Relaxed structures from a DFT study of a Ga dangling bond (backed by three N) near the interface of Si3N4 on the polar faces of GaN

They can include metastable forms and reference structures, such as a clean host or a free molecule. Learned potentials proposed many of the starting structures, and made any amorphous part.

A reaction's end (Ga75H23N146Si50), relaxed in r2SCAN:
294
Lattice="11.4786 0 0 -0.4415 11.4701 0 -0.2932 -0.2245 23.9293" pbc="T T T"
H 7.247 10.305 0.024
N 10.161 1.231 0.447
N 0.033 6.628 0.546
N 9.183 4.403 0.688
N 1.686 0.433 0.843
N 6.993 1.966 0.799
N 3.838 2.714 0.84
N 0.762 3.566 0.839
N 6.132 4.981 0.764
N 2.168 8.857 0.832
N 10.54 9.636 0.783
N 4.302 11.092 0.784
N 3.058 5.777 0.865
N 8.305 7.356 0.928
N 5.265 8.079 0.893
N 7.418 10.405 1.013
Ga 8.738 2.499 1.253
Ga 10.136 7.84 1.347
Ga 9.234 10.973 1.318
Ga 6.529 0.274 1.448
Ga 0.404 1.68 1.361
Ga 5.691 3.172 1.409
Ga 10.951 4.875 1.42
Ga 4.753 6.262 1.413
Ga 1.785 7.03 1.366
Ga 0.843 10.184 1.386
Ga 3.373 0.903 1.456
Ga 2.584 4.086 1.465
Ga 7.846 5.561 1.46
Ga 3.917 9.339 1.493
Ga 6.999 8.615 1.557
N 0.358 1.744 3.339
N 8.798 2.506 3.271
N 10.969 4.834 3.34
N 10.108 7.848 3.31
N 9.223 10.94 3.298
N 6.533 0.199 3.402
N 3.475 0.951 3.407
N 5.654 3.263 3.369
N 2.571 4.004 3.409
N 7.876 5.551 3.38
N 4.816 6.318 3.384
N 1.694 7.092 3.352
N 3.911 9.366 3.412
N 0.817 10.126 3.361
N 7.004 8.614 3.461
Ga 1.683 0.453 3.99
Ga 10.093 1.239 3.992
Ga 7.013 1.999 3.958
Ga 3.902 2.737 4.03
Ga 0.805 3.511 4
Ga 9.213 4.27 3.982
Ga 6.103 5.032 4.02
Ga 3.026 5.809 3.984
Ga -0.05 6.604 4.017
Ga 8.354 7.337 4.015
Ga 2.123 8.864 4.021
Ga 10.534 9.648 3.974
Ga 7.457 10.429 4.004
Ga 5.231 8.085 4.056
Ga 4.345 11.16 4.057
N 7.008 1.992 5.929
N 9.218 4.279 5.933
N 3.023 5.808 5.95
N 10.533 9.649 5.934
N 1.69 0.461 5.964
N 10.096 1.228 5.956
N 3.903 2.747 5.982
N 0.812 3.513 5.957
N 6.117 5.036 5.962
N -0.063 6.585 5.964
N 8.347 7.348 5.955
N 5.229 8.098 5.989
N 2.132 8.879 5.97
N 7.457 10.417 5.955
N 4.344 11.164 6.002
Ga 6.564 0.213 6.596
Ga 3.447 0.97 6.626
Ga 0.382 1.735 6.627
Ga 8.764 2.497 6.583
Ga 5.676 3.247 6.594
Ga 2.578 4.027 6.605
Ga 10.983 4.791 6.594
Ga 7.888 5.557 6.563
Ga 4.787 6.303 6.599
Ga 1.714 7.089 6.595
Ga 10.106 7.881 6.601
Ga 7.007 8.627 6.573
Ga 3.897 9.373 6.61
Ga 0.811 10.155 6.623
Ga 9.22 10.913 6.604
N 8.758 2.504 8.534
N 5.669 3.242 8.546
N 10.997 4.793 8.547
N 7.885 5.571 8.499
N 4.792 6.294 8.546
N 1.72 7.095 8.537
N 7.001 8.629 8.515
N 3.896 9.36 8.549
N 6.555 0.199 8.557
N 3.449 0.974 8.587
N 0.392 1.731 8.603
N 2.578 4.024 8.567
N 10.114 7.909 8.551
N 0.822 10.155 8.597
N 9.221 10.91 8.561
Ga 9.208 4.305 9.129
Ga -0.05 6.605 9.142
Ga 8.34 7.359 9.121
Ga 5.24 8.088 9.14
Ga 10.082 1.23 9.185
Ga 6.995 1.983 9.192
Ga 3.902 2.762 9.221
Ga 6.134 5.024 9.156
Ga 3.017 5.809 9.199
Ga 2.139 8.865 9.226
Ga 7.453 10.398 9.18
Ga 4.328 11.143 9.164
Ga 1.708 0.447 9.291
Ga 0.834 3.516 9.254
Ga 10.549 9.685 9.286
N 8.353 7.383 11.036
N 10.05 1.243 11.114
N 9.201 4.345 11.051
N 6.148 4.995 11.103
N 3.012 5.817 11.144
N -0.054 6.639 11.061
N 5.255 8.056 11.075
N 7.446 10.391 11.142
N 4.293 11.091 11.102
N 6.992 1.962 11.159
N 3.902 2.774 11.189
N 2.154 8.841 11.184
N 1.732 0.437 11.292
N 0.828 3.525 11.259
N 10.563 9.75 11.32
Ga 6.499 0.145 11.71
Ga 8.774 2.568 11.697
Ga 10.961 4.873 11.659
Ga 7.876 5.631 11.717
Ga 4.808 6.262 11.706
Ga 10.098 7.904 11.736
Ga 7.008 8.594 11.706
Ga 3.528 0.972 11.804
Ga 5.685 3.236 11.796
Ga 1.679 7.06 11.821
Ga 3.942 9.284 11.757
Ga 0.326 1.706 11.86
Ga 2.604 4.082 11.931
Ga 9.131 11.006 11.874
Ga 0.933 10.105 12.019
H 4.107 1.144 13.441
H 0.012 1.454 13.375
H 2.35 2.222 13.422
N 6.125 -0.102 13.526
N 8.946 2.955 13.547
N 10.795 5.206 13.589
N 8.087 5.783 13.631
N 5.032 6.118 13.597
N 10.002 7.827 13.633
N 6.994 8.292 13.596
H 1.958 1.653 13.705
N 1.402 7.136 13.742
N 4.062 8.686 13.746
N 5.59 3.166 13.847
N 2.957 4.335 13.808
N 9.033 -0.013 13.928
H -0.015 4.54 14.007
N 1.572 9.823 13.967
H 6.556 3.393 14.105
Si 9.149 4.575 14.082
H 4.27 9.626 14.121
Si 8.406 7.424 14.152
Si 5.504 7.622 14.196
Si -0.216 6.84 14.27
Si 4.573 4.666 14.351
Si 5.514 1.262 14.478
H 0.415 2.66 14.45
Si 2.39 8.338 14.486
H 9.335 10.967 14.475
Si 6.965 11.155 14.616
Si 8.809 1.71 14.7
N 0.546 3.394 15.148
N 7.217 1.356 15.224
Si 2.174 3.911 15.264
Si 0.879 10.578 15.268
N 1.5 0.785 15.528
N 9.199 4.328 15.748
N 10.656 10.623 15.693
N 3.355 2.717 15.829
N 4.633 0.415 15.888
N 10.075 1.829 15.91
N 5.696 7.643 15.908
N 8.471 7.852 15.861
N 6.597 10.164 15.936
N -0.386 6.785 16.02
N 4.709 4.819 16.085
Si 10.604 3.451 16.173
N 2.806 8.036 16.172
Si -0.132 0.789 16.288
Si 3.015 1.156 16.286
H 9.041 5.117 16.361
N 1.951 5.246 16.405
Si 7.041 8.58 16.449
Si 9.805 7.577 16.904
Si 4.377 7.916 16.905
N 1.283 10.012 16.907
Si 5.267 10.851 16.911
H 6.394 2.015 17.03
Si 4.533 3.318 16.961
Si 3.452 5.378 17.205
Si 0.498 5.743 17.158
Si -0.369 10.186 17.314
N 4.251 9.562 17.541
N 11.069 4.197 17.614
Si 2.513 9.156 17.609
N 5.683 2.328 17.7
H 6.809 6.037 17.841
N 2.592 1.336 17.933
N -0.154 0.307 18.011
N 10.3 8.903 17.954
N 9.396 6.425 18.093
N 4.065 6.684 18.103
N 6.855 0.107 18.172
N 3.499 3.979 18.187
N 7.089 8.752 18.161
H 2.041 0.597 18.344
N 0.604 6.736 18.595
H 8.741 2.127 18.651
Si 7.925 5.982 18.798
Si 2.669 2.718 18.936
Si 7.37 10.348 18.884
Si 5.914 1.261 19.143
N 9.637 2.194 19.128
Si 10.059 3.874 19.054
N 8.353 4.415 19.336
N 2.107 8.838 19.343
Si 10.356 0.674 19.429
Si 10.565 6.5 19.378
N 8.975 10.659 19.515
Si 6.501 8.113 19.726
Si 10.107 9.284 19.656
Si 4.277 6.266 19.828
Si 1.605 7.256 19.946
N 4.976 -0.074 19.953
N 1.292 3.015 19.963
N 3.802 2.294 20.13
N 10.925 4.965 20.079
N 5.426 4.892 20.168
N 2.565 5.846 20.273
N 7.497 6.848 20.254
N 9.899 7.758 20.327
N 4.893 7.912 20.278
N 6.637 9.744 20.322
N 6.394 2.465 20.359
Si 7.114 4.026 20.436
N 2.141 0.308 20.513
Si 1.122 4.641 20.613
N -0.029 9.878 20.607
Si 1.717 10.053 20.59
Si 3.775 0.732 20.799
Si 4.893 3.359 20.754
Si 4.78 9.729 20.807
N 10.987 0.927 21.141
Si 1.129 1.589 21.056
H -0.388 10.693 21.122
Si 8.692 7.361 21.477
H 0.167 8.224 21.527
N 0.707 7.358 21.568
N 3.137 9.868 21.683
Si 7.259 10.086 21.921
N 8.363 0.277 22.153
N 7.364 4.289 22.175
N 0.773 4.822 22.324
N 8.203 8.737 22.326
N 4.519 3.629 22.415
N 9.546 6.018 22.369
N 5.529 10.14 22.41
H 7.563 0.816 22.509
N 4.077 0.932 22.476
Si 9.803 1.252 22.504
N 1.674 2.294 22.539
N 10.12 3.027 22.524
H 5.499 6.114 22.563
Si -0.162 6.23 22.652
Si 8.969 4.388 22.839
Si 5.788 4.716 22.943
Si 3.428 2.4 23.047
Si 0.381 3.345 23.046
Si 4.051 10.821 22.963
H 1.933 8.631 23.739
H 10.176 9.396 23.691
H 7.957 7.286 23.846
H 5.01 7.911 23.803

A reaction's end (Ga75H23N146Si50), relaxed in r2SCAN:
294
Lattice="11.4786 0 0 -0.4415 11.4701 0 -0.2932 -0.2245 23.9293" pbc="T T T"
H 7.223 10.299 0.021
N 10.16 1.234 0.444
N 0.032 6.629 0.549
N 9.184 4.406 0.691
N 1.684 0.431 0.837
N 6.992 1.965 0.796
N 3.839 2.714 0.846
N 0.762 3.567 0.842
N 6.134 4.982 0.774
N 2.166 8.854 0.827
N 10.536 9.633 0.776
N 4.302 11.091 0.785
N 3.057 5.774 0.862
N 8.302 7.352 0.926
N 5.262 8.075 0.891
N 7.412 10.402 1.007
Ga 8.736 2.499 1.25
Ga 10.132 7.838 1.346
Ga 9.228 10.97 1.306
Ga 6.528 0.274 1.448
Ga 0.402 1.678 1.357
Ga 5.692 3.171 1.41
Ga 10.95 4.874 1.423
Ga 4.75 6.259 1.417
Ga 1.784 7.026 1.364
Ga 0.839 10.18 1.377
Ga 3.37 0.9 1.453
Ga 2.583 4.085 1.467
Ga 7.846 5.559 1.466
Ga 3.916 9.335 1.486
Ga 6.997 8.612 1.554
N 0.351 1.736 3.334
N 8.791 2.501 3.266
N 10.963 4.827 3.342
N 1.689 7.079 3.348
N 10.101 7.839 3.307
N 9.214 10.932 3.286
N 6.53 0.193 3.4
N 3.469 0.942 3.403
N 5.65 3.255 3.369
N 2.567 3.996 3.407
N 7.871 5.543 3.385
N 4.81 6.309 3.385
N 3.907 9.356 3.405
N 0.809 10.115 3.352
N 6.999 8.605 3.458
Ga 1.676 0.443 3.979
Ga 10.084 1.23 3.982
Ga 7.008 1.992 3.958
Ga 3.897 2.728 4.025
Ga 0.8 3.505 3.994
Ga 9.207 4.261 3.983
Ga 6.097 5.022 4.022
Ga 3.02 5.799 3.985
Ga -0.056 6.596 4.015
Ga 8.347 7.329 4.016
Ga 2.118 8.852 4.008
Ga 10.523 9.64 3.964
Ga 7.452 10.42 3.999
Ga 4.34 11.15 4.049
Ga 5.226 8.075 4.053
N 10.079 1.213 5.943
N 6.999 1.981 5.927
N 0.805 3.505 5.948
N 9.209 4.266 5.934
N 3.016 5.79 5.949
N 10.514 9.634 5.921
N 7.448 10.402 5.949
N 1.678 0.444 5.952
N 3.896 2.732 5.975
N 6.108 5.02 5.964
N -0.073 6.573 5.961
N 8.335 7.332 5.957
N 5.223 8.081 5.985
N 2.124 8.857 5.953
N 4.338 11.146 5.992
Ga 6.558 0.2 6.585
Ga 3.439 0.954 6.609
Ga 0.364 1.726 6.6
Ga 8.755 2.483 6.583
Ga 5.664 3.232 6.596
Ga 2.573 4.008 6.604
Ga 10.974 4.779 6.59
Ga 7.876 5.541 6.565
Ga 4.778 6.287 6.6
Ga 1.707 7.071 6.591
Ga 10.094 7.866 6.597
Ga 6.997 8.615 6.574
Ga 3.886 9.353 6.595
Ga 0.797 10.127 6.591
Ga 9.207 10.9 6.602
N 6.55 0.188 8.542
N 8.747 2.489 8.535
N 10.987 4.777 8.543
N 7.869 5.551 8.502
N 4.78 6.271 8.547
N 1.713 7.066 8.534
N 10.097 7.885 8.546
N 6.988 8.617 8.519
N 3.882 9.33 8.53
N 3.435 0.944 8.565
N 0.363 1.726 8.562
N 5.653 3.222 8.551
N 2.577 3.994 8.568
N 0.797 10.107 8.55
N 9.204 10.897 8.564
Ga 9.198 4.29 9.129
Ga -0.061 6.587 9.136
Ga 8.323 7.34 9.119
Ga 5.226 8.066 9.136
Ga 4.327 11.112 9.13
Ga 1.661 0.412 9.196
Ga 10.072 1.217 9.187
Ga 6.985 1.969 9.19
Ga 3.892 2.722 9.231
Ga 0.827 3.497 9.238
Ga 6.118 5.002 9.164
Ga 3.008 5.779 9.205
Ga 2.124 8.842 9.208
Ga 7.433 10.389 9.188
Ga 10.532 9.661 9.273
N 8.332 7.363 11.034
N 1.621 0.373 11.13
N 10.046 1.233 11.129
N 9.194 4.333 11.053
N 6.129 4.971 11.116
N -0.062 6.621 11.056
N 5.24 8.03 11.072
N 4.303 11.05 11.052
N 6.99 1.958 11.156
N 3.894 2.686 11.219
N 0.829 3.507 11.24
N 3.003 5.771 11.153
N 2.136 8.816 11.17
N 7.41 10.393 11.161
N 10.527 9.718 11.305
Ga 6.457 0.162 11.725
Ga 3.403 0.839 11.688
Ga 8.77 2.557 11.702
Ga 10.962 4.852 11.65
Ga 7.863 5.612 11.72
Ga 4.791 6.244 11.714
Ga 10.081 7.877 11.728
Ga 6.991 8.58 11.699
Ga 3.925 9.266 11.735
Ga 0.343 1.681 11.822
Ga 5.675 3.207 11.809
Ga 1.674 7.031 11.816
Ga 2.609 4.019 11.944
Ga 9.112 10.99 11.862
Ga 0.898 10.082 11.986
H 3.227 0.431 13.194
H 0.272 1.468 13.364
N 6.085 0.095 13.568
N 8.974 2.949 13.551
N 10.805 5.199 13.583
N 8.085 5.772 13.638
N 4.997 6.146 13.612
N 10.001 7.812 13.628
N 6.99 8.292 13.591
N 1.418 7.101 13.741
N 4.055 8.712 13.739
H 3.958 1.286 13.762
N 3.012 4.226 13.82
N 9.016 -0.001 13.937
N 5.71 3.259 13.897
H -0.001 4.534 14.001
N 1.521 9.779 13.962
H 6.67 3.568 14.082
Si 9.168 4.574 14.08
H 4.237 9.656 14.117
H 4.1 1.945 14.209
Si 8.403 7.421 14.151
Si 5.494 7.647 14.198
Si -0.209 6.834 14.264
Si 4.608 4.684 14.377
H 0.483 2.661 14.458
Si 2.38 8.33 14.482
H 9.306 10.96 14.485
Si 5.65 1.424 14.643
Si 6.944 11.207 14.631
Si 8.867 1.719 14.721
N 0.581 3.407 15.15
N 7.299 1.397 15.328
Si 2.205 3.909 15.29
Si 0.906 10.594 15.261
N 1.563 0.801 15.53
N 9.226 4.329 15.747
N 10.684 10.658 15.687
N 10.133 1.843 15.911
N 3.373 2.75 15.926
N 5.701 7.665 15.908
N 8.475 7.867 15.857
N 6.588 10.187 15.931
N 4.698 0.483 15.985
N -0.379 6.793 16.016
N 4.721 4.85 16.114
Si 10.64 3.466 16.174
N 2.816 8.046 16.171
Si -0.072 0.811 16.295
Si 3.047 1.173 16.346
H 9.062 5.117 16.36
N 1.965 5.265 16.405
Si 7.047 8.603 16.444
Si 9.811 7.589 16.899
Si 4.385 7.934 16.908
N 1.297 10.023 16.906
Si 4.561 3.366 17.026
Si 5.281 10.869 16.951
H 6.452 2.093 17.102
Si 3.453 5.408 17.221
Si 0.511 5.76 17.159
Si -0.355 10.2 17.306
N 11.09 4.214 17.618
Si 2.52 9.166 17.614
N 4.258 9.574 17.551
N 5.727 2.393 17.76
H 6.818 6.046 17.841
N 10.308 8.919 17.945
N -0.129 0.317 18.016
N 2.586 1.36 17.974
N 9.405 6.436 18.089
N 4.07 6.711 18.115
N 6.875 0.127 18.194
N 3.506 4.026 18.235
N 7.097 8.775 18.158
H 2.034 0.627 18.392
H 8.762 2.137 18.641
N 0.614 6.753 18.596
Si 7.935 5.991 18.798
Si 7.388 10.364 18.894
Si 2.678 2.749 18.963
N 9.655 2.207 19.124
Si 10.072 3.888 19.056
Si 5.938 1.28 19.174
N 8.363 4.427 19.343
N 2.114 8.852 19.349
Si 10.375 0.687 19.428
Si 10.574 6.515 19.375
N 8.993 10.673 19.515
Si 6.511 8.128 19.723
Si 10.122 9.297 19.651
Si 4.284 6.281 19.838
N 4.988 -0.057 19.963
N 1.298 3.034 19.981
Si 1.611 7.273 19.955
N 3.814 2.312 20.147
N 10.934 4.982 20.081
N 5.438 4.906 20.184
N 7.508 6.863 20.25
N 2.572 5.867 20.288
N 9.908 7.772 20.323
N 4.906 7.926 20.285
N 6.65 9.755 20.326
N 6.411 2.477 20.396
Si 7.124 4.044 20.448
N 2.15 0.321 20.527
Si 1.128 4.66 20.626
N -0.019 9.89 20.609
Si 1.726 10.066 20.596
Si 3.784 0.747 20.807
Si 4.905 3.373 20.775
Si 4.791 9.739 20.812
N 10.995 0.939 21.144
Si 1.136 1.601 21.068
H -0.381 10.702 21.125
Si 8.702 7.374 21.475
H 0.167 8.236 21.534
N 0.709 7.372 21.575
N 3.148 9.878 21.685
Si 7.27 10.096 21.925
N 8.369 0.289 22.148
N 7.37 4.311 22.185
N 0.776 4.834 22.333
N 8.215 8.748 22.327
N 4.523 3.643 22.431
N 9.551 6.029 22.369
N 5.539 10.151 22.413
H 7.567 0.827 22.499
N 4.086 0.942 22.484
Si 9.807 1.262 22.503
N 1.681 2.305 22.549
N 10.125 3.038 22.525
H 5.501 6.128 22.579
Si -0.16 6.241 22.658
Si 8.974 4.4 22.845
Si 5.793 4.729 22.955
Si 4.058 10.829 22.966
Si 3.433 2.409 23.055
Si 0.384 3.355 23.05
H 1.931 8.623 23.734
H 10.166 9.388 23.685
H 7.954 7.275 23.844
H 5.007 7.9 23.8

A reaction's end (Ga75H23N146Si50), relaxed in r2SCAN:
294
Lattice="11.4786 0 0 -0.4415 11.4701 0 -0.2932 -0.2245 23.9293" pbc="T T T"
H 7.246 10.305 0.024
N 10.161 1.231 0.447
N 0.033 6.628 0.546
N 9.183 4.403 0.688
N 1.686 0.433 0.843
N 6.993 1.966 0.799
N 3.838 2.714 0.84
N 0.762 3.566 0.839
N 6.132 4.981 0.764
N 2.168 8.857 0.832
N 10.54 9.636 0.783
N 4.302 11.092 0.784
N 3.058 5.777 0.865
N 8.305 7.356 0.928
N 5.265 8.079 0.894
N 7.418 10.405 1.013
Ga 8.738 2.499 1.253
Ga 10.136 7.84 1.347
Ga 9.233 10.973 1.318
Ga 6.528 0.274 1.448
Ga 0.404 1.68 1.361
Ga 5.691 3.172 1.409
Ga 10.951 4.875 1.42
Ga 4.753 6.262 1.413
Ga 1.785 7.03 1.366
Ga 0.842 10.184 1.386
Ga 3.373 0.903 1.456
Ga 2.584 4.086 1.465
Ga 7.846 5.561 1.46
Ga 3.917 9.339 1.493
Ga 6.999 8.615 1.557
N 0.358 1.744 3.339
N 8.798 2.506 3.271
N 10.969 4.834 3.34
N 10.108 7.848 3.31
N 9.222 10.94 3.298
N 6.533 0.199 3.402
N 3.475 0.951 3.407
N 5.654 3.263 3.369
N 2.571 4.004 3.409
N 7.876 5.551 3.38
N 4.816 6.318 3.384
N 1.694 7.092 3.352
N 3.911 9.366 3.413
N 0.817 10.126 3.361
N 7.004 8.614 3.462
Ga 1.683 0.453 3.99
Ga 10.093 1.239 3.992
Ga 7.013 1.999 3.958
Ga 3.902 2.737 4.03
Ga 0.804 3.511 4
Ga 9.213 4.27 3.982
Ga 6.103 5.032 4.02
Ga 3.026 5.809 3.984
Ga -0.05 6.604 4.017
Ga 8.354 7.337 4.015
Ga 2.123 8.864 4.021
Ga 10.533 9.648 3.974
Ga 7.457 10.429 4.004
Ga 5.231 8.085 4.056
Ga 4.344 11.16 4.057
N 7.008 1.991 5.929
N 9.218 4.279 5.933
N 3.023 5.808 5.95
N 10.533 9.649 5.934
N 1.69 0.461 5.964
N 10.096 1.227 5.956
N 3.903 2.747 5.982
N 0.812 3.513 5.957
N 6.117 5.036 5.962
N -0.064 6.585 5.964
N 8.347 7.347 5.955
N 5.229 8.098 5.989
N 2.131 8.879 5.971
N 7.457 10.417 5.955
N 4.344 11.164 6.002
Ga 6.564 0.213 6.596
Ga 3.447 0.97 6.626
Ga 0.382 1.735 6.627
Ga 8.764 2.497 6.583
Ga 5.676 3.247 6.594
Ga 2.578 4.027 6.605
Ga 10.982 4.791 6.594
Ga 7.887 5.557 6.563
Ga 4.786 6.303 6.599
Ga 1.714 7.089 6.595
Ga 10.106 7.881 6.601
Ga 7.007 8.627 6.573
Ga 3.897 9.373 6.61
Ga 0.811 10.155 6.623
Ga 9.219 10.913 6.604
N 8.758 2.504 8.534
N 5.669 3.242 8.546
N 10.997 4.793 8.547
N 7.885 5.571 8.499
N 4.792 6.294 8.545
N 1.72 7.095 8.537
N 7.001 8.629 8.515
N 3.896 9.36 8.549
N 6.555 0.199 8.557
N 3.449 0.974 8.587
N 0.392 1.731 8.603
N 2.578 4.024 8.567
N 10.114 7.909 8.551
N 0.822 10.155 8.597
N 9.221 10.91 8.561
Ga 9.208 4.305 9.129
Ga -0.05 6.605 9.142
Ga 8.339 7.359 9.121
Ga 5.24 8.087 9.14
Ga 10.082 1.23 9.185
Ga 6.995 1.983 9.192
Ga 3.902 2.762 9.221
Ga 6.134 5.024 9.156
Ga 3.017 5.809 9.199
Ga 2.139 8.864 9.226
Ga 7.453 10.398 9.18
Ga 4.328 11.143 9.164
Ga 1.708 0.447 9.291
Ga 0.834 3.516 9.254
Ga 10.549 9.684 9.286
N 8.353 7.383 11.035
N 10.051 1.243 11.114
N 9.201 4.345 11.051
N 6.148 4.995 11.102
N 3.012 5.817 11.144
N -0.054 6.639 11.061
N 5.255 8.056 11.075
N 7.446 10.391 11.141
N 4.293 11.091 11.102
N 6.992 1.962 11.159
N 3.903 2.774 11.189
N 2.154 8.841 11.184
N 1.732 0.437 11.292
N 0.828 3.525 11.259
N 10.563 9.751 11.32
Ga 6.499 0.145 11.71
Ga 8.775 2.569 11.697
Ga 10.961 4.873 11.659
Ga 7.876 5.631 11.716
Ga 4.808 6.262 11.706
Ga 10.097 7.904 11.736
Ga 7.008 8.594 11.706
Ga 3.528 0.972 11.804
Ga 5.685 3.236 11.796
Ga 1.679 7.06 11.821
Ga 3.942 9.284 11.757
Ga 0.326 1.705 11.861
Ga 2.604 4.082 11.931
Ga 9.131 11.006 11.874
Ga 0.933 10.105 12.019
H 4.108 1.145 13.441
H 0.012 1.453 13.376
H 2.348 2.22 13.42
N 6.125 -0.101 13.526
N 8.947 2.955 13.547
N 10.795 5.206 13.589
N 8.087 5.783 13.631
N 5.032 6.119 13.597
N 10.002 7.827 13.633
N 6.994 8.292 13.596
H 1.959 1.652 13.709
N 1.402 7.136 13.742
N 4.062 8.687 13.746
N 5.59 3.167 13.847
N 2.957 4.335 13.808
N 9.033 -0.013 13.928
H -0.015 4.54 14.008
N 1.572 9.823 13.967
H 6.557 3.394 14.105
Si 9.149 4.575 14.082
H 4.271 9.627 14.12
Si 8.406 7.424 14.152
Si 5.504 7.622 14.196
Si -0.216 6.841 14.27
H 0.414 2.661 14.449
Si 4.573 4.666 14.351
Si 5.514 1.263 14.478
Si 2.39 8.338 14.486
H 9.335 10.967 14.474
Si 6.965 11.155 14.616
Si 8.809 1.71 14.7
N 0.546 3.394 15.148
N 7.217 1.356 15.223
Si 2.174 3.911 15.264
Si 0.879 10.578 15.268
N 1.5 0.785 15.528
N 9.199 4.328 15.748
N 10.656 10.623 15.693
N 3.355 2.717 15.828
N 4.633 0.415 15.887
N 10.075 1.829 15.91
N 5.696 7.643 15.908
N 8.471 7.852 15.861
N 6.597 10.164 15.936
N -0.386 6.785 16.02
N 4.709 4.819 16.085
Si 10.604 3.451 16.173
N 2.807 8.036 16.172
Si -0.132 0.789 16.288
Si 3.015 1.156 16.286
H 9.041 5.117 16.361
N 1.951 5.246 16.405
Si 7.041 8.58 16.449
Si 9.805 7.577 16.904
Si 4.377 7.916 16.905
N 1.283 10.012 16.907
Si 5.267 10.851 16.911
H 6.393 2.015 17.03
Si 4.533 3.318 16.961
Si 3.452 5.378 17.205
Si 0.498 5.743 17.158
Si -0.369 10.186 17.314
N 4.251 9.562 17.541
N 11.069 4.197 17.614
Si 2.513 9.156 17.609
N 5.684 2.328 17.7
H 6.809 6.037 17.841
N 2.592 1.335 17.933
N -0.154 0.307 18.011
N 10.3 8.903 17.954
N 9.396 6.425 18.093
N 4.065 6.684 18.103
N 6.855 0.107 18.172
N 3.499 3.979 18.187
N 7.089 8.752 18.161
H 2.042 0.596 18.344
N 0.604 6.736 18.594
H 8.74 2.127 18.652
Si 7.925 5.981 18.798
Si 2.669 2.718 18.936
Si 7.37 10.348 18.884
Si 5.914 1.261 19.143
N 9.637 2.194 19.128
Si 10.059 3.874 19.054
N 8.353 4.415 19.337
N 2.107 8.838 19.343
Si 10.356 0.674 19.429
Si 10.565 6.5 19.378
N 8.975 10.659 19.515
Si 6.501 8.113 19.726
Si 10.107 9.284 19.656
Si 4.277 6.266 19.828
Si 1.605 7.256 19.946
N 4.976 -0.074 19.953
N 1.292 3.015 19.963
N 3.802 2.294 20.13
N 10.925 4.965 20.079
N 5.426 4.892 20.168
N 2.565 5.846 20.273
N 7.498 6.848 20.254
N 9.899 7.758 20.327
N 4.893 7.912 20.278
N 6.637 9.744 20.323
N 6.395 2.464 20.359
Si 7.114 4.026 20.436
N 2.141 0.308 20.513
Si 1.122 4.641 20.613
N -0.029 9.878 20.607
Si 1.718 10.053 20.59
Si 3.775 0.732 20.799
Si 4.893 3.359 20.754
Si 4.78 9.729 20.807
N 10.987 0.927 21.141
Si 1.129 1.589 21.056
H -0.387 10.693 21.122
Si 8.692 7.361 21.477
H 0.167 8.224 21.527
N 0.707 7.358 21.568
N 3.138 9.868 21.683
Si 7.259 10.086 21.921
N 8.363 0.278 22.153
N 7.364 4.289 22.175
N 0.774 4.822 22.324
N 8.204 8.737 22.326
N 4.519 3.629 22.415
N 9.546 6.017 22.369
N 5.529 10.14 22.41
H 7.563 0.816 22.508
N 4.077 0.932 22.476
Si 9.803 1.252 22.504
N 1.674 2.294 22.539
N 10.12 3.027 22.524
H 5.499 6.114 22.563
Si -0.162 6.23 22.652
Si 8.969 4.388 22.839
Si 5.788 4.716 22.943
Si 3.428 2.4 23.047
Si 0.38 3.345 23.046
Si 4.051 10.821 22.963
H 1.933 8.631 23.739
H 10.175 9.396 23.691
H 7.957 7.286 23.846
H 5.01 7.911 23.803
